Relaxed crystal structures

K2NbCl4F2 (C2/m), relaxed in r2SCAN+rVV10:
{"group": "C2/m", "cell": {"a": 8.557, "b": 9.883, "c": 6.486, "beta": 130.16}, "sites": [["K", "4g", 0, 0.2168, 0], ["Nb", "2c", 0, 0, 0.5], ["Cl", "4h", 0, 0.2482, 0.5], ["Cl", "4i", 0.29, 0, 0.9848], ["F", "4i", 0.1705, 0, 0.4056]]}

K2CuF4 (Cmce), relaxed in r2SCAN+rVV10:
{"group": "Cmce", "cell": {"a": 12.651, "b": 5.78, "c": 5.78}, "sites": [["Cu", "4a", 0, 0, 0], ["K", "8d", 0.3579, 0, 0], ["F", "8d", 0.1538, 0, 0], ["F", "8f", 0, 0.232, 0.232]]}

K2AgZnF6 (I4/m), relaxed in r2SCAN+rVV10:
{"group": "I4/m", "cell": {"a": 5.714, "c": 8.804}, "sites": [["Ag", "2a", 0, 0, 0], ["Zn", "2b", 0, 0, 0.5], ["K", "4d", 0, 0.5, 0.25], ["F", "4e", 0, 0, 0.2775], ["F", "8h", 0.3079, 0.2018, 0]]}

KPdF4 (C2/c), relaxed in r2SCAN+rVV10:
{"group": "C2/c", "cell": {"a": 13.896, "b": 5.029, "c": 5.761, "beta": 121.63}, "sites": [["Pd", "4c", 0.25, 0.25, 0], ["K", "4e", 0, 0.308, 0.25], ["F", "8f", 0.4019, 0.3666, 0.2484], ["F", "8f", 0.1928, 0.417, 0.2221]]}

K2Cu3Cl2F6 (R-3m), relaxed in r2SCAN+rVV10:
{"group": "R-3m", "cell": {"a": 6.716, "c": 17.853}, "sites": [["K", "3a", 0, 0, 0], ["K", "3b", 0, 0, 0.5], ["Cu", "9e", 0.5, 0, 0], ["Cl", "6c", 0, 0, 0.2308], ["F", "18h", 0.2015, 0.7985, 0.0455]]}

KTiF4 (P4/mmm), relaxed in r2SCAN+rVV10:
{"group": "P4/mmm", "cell": {"a": 3.947, "c": 6.328}, "sites": [["Ti", "1a", 0, 0, 0], ["K", "1d", 0.5, 0.5, 0.5], ["F", "2f", 0, 0.5, 0], ["F", "2g", 0, 0, 0.3]]}

K2AgF4 (I4/mmm), relaxed in r2SCAN:
{"group": "I4/mmm", "cell": {"a": 4.319, "c": 13.117}, "sites": [["Ag", "2a", 0, 0, 0], ["K", "4e", 0, 0, 0.3494], ["F", "4c", 0, 0.5, 0], ["F", "4d", 0, 0.5, 0.25]]}

K2NbI4F2 (I4/mmm), relaxed in r2SCAN:
{"group": "I4/mmm", "cell": {"a": 8.274, "c": 9.139}, "sites": [["K", "4d", 0, 0.5, 0.25], ["Nb", "2a", 0, 0, 0], ["I", "8h", 0.2444, 0.2444, 0], ["F", "4e", 0, 0, 0.2063]]}

K2CuCl2F2 (I4/mmm), relaxed in r2SCAN:
{"group": "I4/mmm", "cell": {"a": 4.297, "c": 14.672}, "sites": [["Cu", "2a", 0, 0, 0], ["K", "4e", 0, 0, 0.379], ["F", "4c", 0, 0.5, 0], ["Cl", "4e", 0, 0, 0.1565]]}

K2NbI4F2 (I4/mmm), relaxed in r2SCAN+rVV10:
{"group": "I4/mmm", "cell": {"a": 8.161, "c": 8.859}, "sites": [["K", "4d", 0, 0.5, 0.25], ["Nb", "2a", 0, 0, 0], ["I", "8h", 0.2472, 0.2472, 0], ["F", "4e", 0, 0, 0.2129]]}
